Relaxed point defects in ThTb2Ni2 (C2/m)

Each is one defect in a periodic cell, named by the atoms that it adds and removes. Nearby atoms may have rearranged, and its site needn't be the most stable one. Unless it was free, the lattice is the bulk crystal's, which may come from another functional.

One interstitial H atom (HNi8Tb8Th4, net moment 1.6 μB), relaxed in r2SCAN with the lattice free:
21
Lattice="6.8235 -1.8177 -0.2126 0.004 7.2867 0.0005 3.9746 -5.4624 9.3006" pbc="T T T"
Th 5.073 1.828 -0.146
Th 1.777 -0.001 -0.032
Ni 6.787 -0.017 1.136
Ni 6.793 3.663 1.139
Ni 2.731 1.841 1.853
Ni 2.712 5.445 1.859
Tb 4.482 -0.006 2.937
Tb 4.54 3.653 2.965
Tb 7.779 -1.806 3.224
Tb 7.776 1.802 3.203
H 7.836 0.003 4.501
Tb 2.988 1.817 5.841
Tb 3.051 -1.814 5.912
Tb 6.271 -3.654 6.133
Tb 6.329 0.01 6.106
Ni 8.094 -5.429 7.241
Ni 8.084 -1.855 7.231
Ni 4.001 -3.671 7.937
Ni 4.007 0.028 7.929
Th 9.037 -0.002 9.107
Th 5.741 -1.822 9.244
